Relaxed surfaces of La3Au4Ge4 (Immm)

Miller indices refer to the conventional cell with roughly a = 4.4 Å, b = 4.4 Å, c = 25.8 Å. A slab's termination, or an adsorbate's site, needn't be the most stable one. Unless it was free, the lattice is the bulk crystal's, which may come from another functional.

A (107) slab (12 Au, 12 Ge and 9 La atoms), relaxed in RPBE with the first 11 atoms held:
33
Lattice="4.5021 0 0 -2.251 20.2625 0 0 0 22.7365" pbc="T T F"
Au 0 0.887 10.676
Au 2.251 6.872 10.906
Ge 0 12.665 10.91
Ge 2.251 18.468 10.926
La 0 4.239 11.214
La 2.251 10.158 11.368
La 0 16.078 11.522
Ge 2.251 1.849 11.81
Ge 0 7.652 11.826
Au 2.251 13.445 11.831
Au 0 19.429 12.061
Ge 0 1.545 8.095
Au 2.251 2.737 8.177
Au 0 4.461 8.166
Ge 0.001 15.935 8.222
Au 2.251 10.2 8.384
Ge 2.251 5.703 8.487
La 0 7.847 8.604
Ge 0 11.388 8.556
La 2.251 13.678 8.594
La 0 19.631 8.773
Au 2.252 16.913 8.882
Au 2.25 3.403 13.854
La 0 0.686 13.964
La 2.251 6.639 14.143
La 0 12.469 14.133
Ge 0 8.928 14.181
Ge 2.251 14.614 14.25
Au 2.251 10.116 14.353
Ge -0.001 4.382 14.515
Au 0 15.856 14.57
Au 2.251 17.579 14.56
Ge 0 18.771 14.641

A (107) slab (12 Au, 12 Ge and 9 La atoms), relaxed in RPBE with the first 17 atoms held:
33
Lattice="4.5021 0 0 -2.251 20.2625 0 0 0 22.7365" pbc="T T F"
Ge 0 1.545 6.845
Au 2.251 2.737 6.927
Au 0 4.461 6.916
Ge 0.001 15.935 6.972
Au 2.251 10.2 7.134
Ge 2.251 5.703 7.237
Ge 0 11.388 7.306
La 2.251 13.678 7.344
La 0 7.847 7.354
La 0 19.631 7.523
Au 2.252 16.913 7.632
Au 0 0.887 9.426
Au 2.251 6.872 9.656
Ge 0 12.665 9.66
Ge 2.251 18.468 9.676
La 0 4.239 9.964
La 2.251 10.158 10.118
Ge 2.251 1.941 10.326
La 0 16.205 10.332
Ge 0 7.801 10.665
Au 2.251 13.611 10.675
Au 0 19.475 10.816
Au 2.251 3.409 12.514
La 0 0.751 12.666
La 2.251 6.652 12.894
La 0 12.535 12.865
Ge 0 8.974 13.036
Au 2.251 10.165 13.12
Ge 2.252 14.697 13.102
Ge 0 4.374 13.228
Au 0.001 15.928 13.389
Au 2.251 17.655 13.355
Ge 0 18.857 13.396

A (107) slab with H added as an adsorbate (24 Au, 24 Ge, 1 H and 18 La atoms), relaxed in RPBE with the first 34 atoms held:
67
Lattice="9.0042 0 0 -2.251 20.2625 0 0 0 22.7365" pbc="T T F"
Ge 0 1.545 6.845
Ge 4.502 1.545 6.845
Au 2.251 2.737 6.927
Au 6.753 2.737 6.927
Au 0 4.461 6.916
Au 4.502 4.461 6.916
Ge 0.001 15.935 6.972
Ge 4.503 15.935 6.972
Au 2.251 10.2 7.134
Au 6.753 10.2 7.134
Ge 2.251 5.703 7.237
Ge 6.753 5.703 7.237
Ge 0 11.388 7.306
Ge 4.502 11.388 7.306
La 2.251 13.678 7.344
La 6.753 13.678 7.344
La 0 7.847 7.354
La 4.502 7.847 7.354
La 0 19.631 7.523
La 4.502 19.631 7.523
Au 2.252 16.913 7.632
Au 6.754 16.913 7.632
Au 0 0.887 9.426
Au 4.502 0.887 9.426
Au 2.251 6.872 9.656
Au 6.753 6.872 9.656
Ge 0 12.665 9.66
Ge 4.502 12.665 9.66
Ge 2.251 18.468 9.676
Ge 6.753 18.468 9.676
La 0 4.239 9.964
La 4.502 4.239 9.964
La 2.251 10.158 10.118
La 6.753 10.158 10.118
Ge 6.753 1.944 10.338
Ge 2.251 1.952 10.33
La -0.005 16.222 10.313
La 4.507 16.215 10.311
Ge -0.005 7.806 10.622
Ge 4.507 7.806 10.62
Au 2.251 13.648 10.625
Au 6.754 13.616 10.685
Au 0.001 19.485 10.819
Au 4.5 19.473 10.818
Au 2.251 3.423 12.518
Au 6.754 3.421 12.515
La -0.005 0.755 12.665
La 4.505 0.771 12.669
La 2.252 6.723 12.897
La 6.752 6.691 12.887
La 0.063 12.546 12.912
La 4.44 12.545 12.911
Ge 0.002 8.979 12.977
Ge 4.502 8.982 12.972
Ge 2.253 14.811 12.989
Au 6.755 10.216 13.105
Ge 6.752 14.662 13.118
Ge 0 4.398 13.214
Ge 4.502 4.4 13.212
Au 2.251 10.14 13.26
Au 2.249 17.604 13.272
Au -0.046 15.946 13.391
Au 4.548 15.952 13.39
Au 6.755 17.686 13.384
Ge 0.025 18.888 13.397
Ge 4.477 18.883 13.399
H 2.251 11.777 13.963

A (107) slab with H added as an adsorbate (24 Au, 24 Ge, 1 H and 18 La atoms), relaxed in RPBE with the first 34 atoms held:
67
Lattice="9.0042 0 0 -2.251 20.2625 0 0 0 22.7365" pbc="T T F"
Ge 0 1.545 6.845
Ge 4.502 1.545 6.845
Au 2.251 2.737 6.927
Au 6.753 2.737 6.927
Au 0 4.461 6.916
Au 4.502 4.461 6.916
Ge 0.001 15.935 6.972
Ge 4.503 15.935 6.972
Au 2.251 10.2 7.134
Au 6.753 10.2 7.134
Ge 2.251 5.703 7.237
Ge 6.753 5.703 7.237
Ge 0 11.388 7.306
Ge 4.502 11.388 7.306
La 2.251 13.678 7.344
La 6.753 13.678 7.344
La 0 7.847 7.354
La 4.502 7.847 7.354
La 0 19.631 7.523
La 4.502 19.631 7.523
Au 2.252 16.913 7.632
Au 6.754 16.913 7.632
Au 0 0.887 9.426
Au 4.502 0.887 9.426
Au 2.251 6.872 9.656
Au 6.753 6.872 9.656
Ge 0 12.665 9.66
Ge 4.502 12.665 9.66
Ge 2.251 18.468 9.676
Ge 6.753 18.468 9.676
La 0 4.239 9.964
La 4.502 4.239 9.964
La 2.251 10.158 10.118
La 6.753 10.158 10.118
Ge 2.251 1.984 10.275
La 0.003 16.198 10.301
La 4.499 16.21 10.328
Ge 6.754 1.925 10.365
Ge -0.001 7.801 10.651
Ge 4.503 7.8 10.653
Au 2.251 13.611 10.674
Au 6.753 13.624 10.669
Au -0.001 19.478 10.773
Au 4.502 19.487 10.81
Au 6.753 3.413 12.517
La 0.064 0.769 12.701
La 4.436 0.766 12.7
Au 2.252 3.327 12.687
La 2.248 6.605 12.874
La 6.755 6.683 12.912
La -0.006 12.527 12.86
La 4.509 12.538 12.858
Ge -0.005 8.976 13.011
Ge 4.508 8.974 13.012
Au 2.253 10.157 13.116
Au 6.752 10.195 13.11
Ge 2.239 14.686 13.103
Ge 6.766 14.697 13.103
Ge -0.018 4.439 13.177
Ge 4.52 4.443 13.176
Au 2.279 17.613 13.333
Au 6.727 17.61 13.332
Ge 0 18.8 13.325
H 2.25 1.684 13.445
Au 0.003 15.945 13.38
Au 4.5 15.899 13.4
Ge 4.503 18.877 13.374
